Relaxed structures: P-43n Ag3PO4(110) on F-43m InP(110)

1 cell of Ag3PO4(110) on 2 of InP(110), with [001] along [001]; the film is strained by −1.6% and −1.6% in the plane and +2.8% along its normal. The learned potential PET-MAD placed the film on the substrate, for up to three pairs of terminations. DFT then relaxed up to 6 Å on each side of the interface, with the rest of the substrate held and the rest of the film rigid, and the same atoms of each slab alone.

The interface (36 Ag, 22 In, 48 O and 34 P atoms), relaxed in r2SCAN+rVV10:
140
Lattice="0 5.886 0 -8.3241 0 0 0 0 61.44" pbc="T T F"
P -6.245 4.235 6.896
P -2.083 4.235 6.896
In -4.165 5.468 7.557
In -0.003 5.468 7.557
In -6.24 2.93 9.116
In -2.079 2.93 9.116
P -8.322 1.466 9.216
P -4.16 1.466 9.216
P -6.242 4.383 11.25
P -2.08 4.383 11.25
In -8.322 5.865 11.31
In -4.16 5.865 11.31
P -4.162 1.472 13.356
P 0 1.472 13.356
In -6.243 2.943 13.356
In -2.081 2.943 13.356
In -4.162 0 15.437
In 0 0 15.437
P -6.243 4.415 15.437
P -2.081 4.415 15.437
P -4.162 1.472 17.518
P 0 1.472 17.518
In -6.243 2.943 17.518
In -2.081 2.943 17.518
In -4.162 0 19.599
In 0 0 19.599
P -6.243 4.415 19.599
P -2.081 4.415 19.599
P -4.162 1.472 21.68
P 0 1.472 21.68
In -6.243 2.943 21.68
In -2.081 2.943 21.68
P -6.245 4.428 23.74
In -4.163 0.019 23.784
P -2.09 4.411 23.765
In -0.009 5.88 23.751
P -8.317 1.476 25.845
In -2.078 2.932 25.849
In -6.251 2.99 25.839
P -4.187 1.505 25.878
In -8.312 5.65 27.7
In -4.19 5.765 27.833
P -6.24 4.312 27.989
P -2.126 4.333 27.962
Ag -6.428 2.55 29.499
Ag -3.083 3.111 29.737
O -3.78 0.326 29.876
O -0.582 2.026 30.228
Ag -1.347 5.832 30.239
O -6.115 0.741 30.763
P -4.618 0.776 31.116
O -4.133 2.207 31.446
P -0.426 2.882 31.508
O -7.399 3.626 31.465
O -1.552 3.964 31.573
O -4.312 5.741 32.318
Ag -7.552 5.869 32.419
Ag -5.494 3.696 32.69
O -0.524 1.981 32.764
Ag -2.617 1.248 33.43
Ag -2.483 4.214 33.554
O -4.596 2.281 34.396
O -0.352 5.222 34.389
Ag -5.524 0.154 34.519
Ag -7.755 3.118 34.557
O -1.647 1.116 35.633
O -3.28 4.052 35.636
P -0.382 0.222 35.659
O -7.439 1.109 35.685
P -4.547 3.165 35.662
O -5.811 4.059 35.689
Ag -3.505 0.186 36.792
Ag -1.402 3.13 36.778
O -4.529 2.274 36.928
O -0.395 5.219 36.926
Ag -6.629 1.679 37.834
Ag -6.626 4.618 37.837
O -0.399 2.277 38.741
O -4.529 5.219 38.739
Ag -1.395 0.186 38.895
Ag -3.514 3.129 38.882
P -4.544 0.222 40.005
O -5.809 1.116 39.979
O -3.277 1.109 40.031
P -0.385 3.165 40.009
O -7.442 4.052 39.983
O -1.649 4.059 40.035
Ag -7.667 0.186 41.138
Ag -5.564 3.13 41.124
O -0.367 2.274 41.274
O -4.557 5.219 41.272
Ag -2.467 1.679 42.18
Ag -2.464 4.618 42.183
O -4.561 2.277 43.087
O -0.366 5.219 43.085
Ag -5.557 0.186 43.241
Ag -7.676 3.129 43.228
O -1.647 1.116 44.325
O -3.28 4.052 44.329
P -0.382 0.222 44.351
O -7.439 1.109 44.377
P -4.547 3.165 44.355
O -5.811 4.059 44.382
Ag -3.505 0.186 45.484
Ag -1.402 3.13 45.47
O -4.529 2.274 45.62
O -0.395 5.219 45.618
Ag -6.629 1.679 46.526
Ag -6.626 4.618 46.529
O -0.399 2.277 47.433
O -4.529 5.219 47.431
Ag -1.395 0.186 47.587
Ag -3.514 3.129 47.574
P -4.544 0.222 48.697
O -5.809 1.116 48.671
O -3.277 1.109 48.724
P -0.385 3.165 48.701
O -7.442 4.052 48.675
O -1.649 4.059 48.728
Ag -7.841 0.155 49.767
Ag -5.448 3.054 49.827
O -0.362 2.294 49.992
O -4.563 5.19 49.96
Ag -2.389 2.145 50.978
Ag -2.622 5.054 50.978
Ag -5.723 0.121 51.686
O -4.433 2.256 51.836
Ag -7.456 3.402 51.768
O -0.656 5.297 51.802
O -7.406 1.165 52.698
P -0.327 0.318 53.041
O -1.509 1.276 53.302
P -4.549 2.938 53.252
O -5.805 3.839 53.264
O -3.289 3.82 53.452
Ag -3.478 0.06 53.741
Ag -0.961 3.317 53.918
O -4.633 1.843 54.331
O -0.046 5.289 54.251
Ag -6.088 5.838 54.528

The strained slab of P-43n Ag3PO4(110) alone (36 Ag, 48 O and 12 P atoms), relaxed in r2SCAN+rVV10:
96
Lattice="0 5.886 0 -8.3241 0 0 0 0 38.4" pbc="T T F"
Ag -6.103 2.924 6.822
O -0.065 2.35 7.13
O -4.654 4.795 7.055
Ag -0.996 0.368 7.453
Ag -3.498 3.005 7.668
O -3.313 0.88 7.916
P -4.573 0.003 8.136
O -5.827 0.903 8.132
O -1.52 4.21 8.104
P -0.343 3.243 8.356
O -7.414 4.072 8.71
Ag -7.478 0.425 9.605
O -0.678 2.323 9.582
O -4.445 5.207 9.55
Ag -5.705 3.038 9.666
Ag -2.636 2.087 10.413
Ag -2.402 5.059 10.404
O -4.577 2.241 11.423
O -0.372 5.231 11.39
Ag -5.47 0.106 11.554
Ag -7.829 3.093 11.602
P -0.393 0.219 12.68
O -7.45 1.106 12.706
O -1.658 1.113 12.654
P -4.558 3.162 12.684
O -3.291 4.049 12.658
O -5.822 4.056 12.71
Ag -3.517 0.183 13.813
Ag -1.413 3.127 13.799
O -4.541 2.271 13.949
O -0.407 5.216 13.947
Ag -6.64 1.676 14.855
Ag -6.638 4.615 14.858
O -0.41 2.274 15.762
O -4.54 5.216 15.76
Ag -1.407 0.183 15.915
Ag -3.526 3.126 15.903
P -4.555 0.219 17.026
O -5.82 1.113 17
P -0.396 3.162 17.03
O -7.453 4.049 17.004
O -3.288 1.106 17.052
O -1.66 4.056 17.057
Ag -5.575 3.127 18.145
Ag -7.679 0.183 18.159
O -0.379 2.271 18.295
O -4.569 5.216 18.293
Ag -2.478 1.676 19.201
Ag -2.476 4.615 19.204
O -4.572 2.274 20.108
O -0.378 5.216 20.106
Ag -7.688 3.126 20.249
Ag -5.569 0.183 20.262
O -1.658 1.113 21.346
O -3.291 4.049 21.35
P -0.393 0.219 21.372
O -7.45 1.106 21.399
P -4.558 3.162 21.376
O -5.822 4.056 21.403
Ag -3.517 0.183 22.505
Ag -1.413 3.127 22.491
O -4.541 2.271 22.641
O -0.407 5.216 22.639
Ag -6.64 1.676 23.547
Ag -6.638 4.615 23.55
O -0.41 2.274 24.454
O -4.54 5.216 24.452
Ag -1.407 0.183 24.608
Ag -3.526 3.126 24.595
P -4.555 0.219 25.719
O -5.82 1.113 25.692
O -3.288 1.106 25.745
P -0.396 3.162 25.722
O -7.453 4.049 25.696
O -1.66 4.056 25.749
Ag -7.852 0.152 26.788
Ag -5.46 3.052 26.848
O -0.373 2.291 27.013
O -4.574 5.187 26.981
Ag -2.4 2.142 27.999
Ag -2.634 5.051 28
Ag -5.734 0.118 28.707
Ag -7.468 3.399 28.789
O -0.667 5.294 28.823
O -4.445 2.253 28.858
O -7.418 1.162 29.719
P -0.338 0.315 30.062
O -1.52 1.273 30.323
P -4.56 2.936 30.273
O -5.816 3.836 30.285
O -3.301 3.817 30.473
Ag -3.489 0.057 30.762
Ag -0.973 3.314 30.939
O -0.058 5.286 31.272
O -4.644 1.84 31.352
Ag -6.099 5.835 31.549
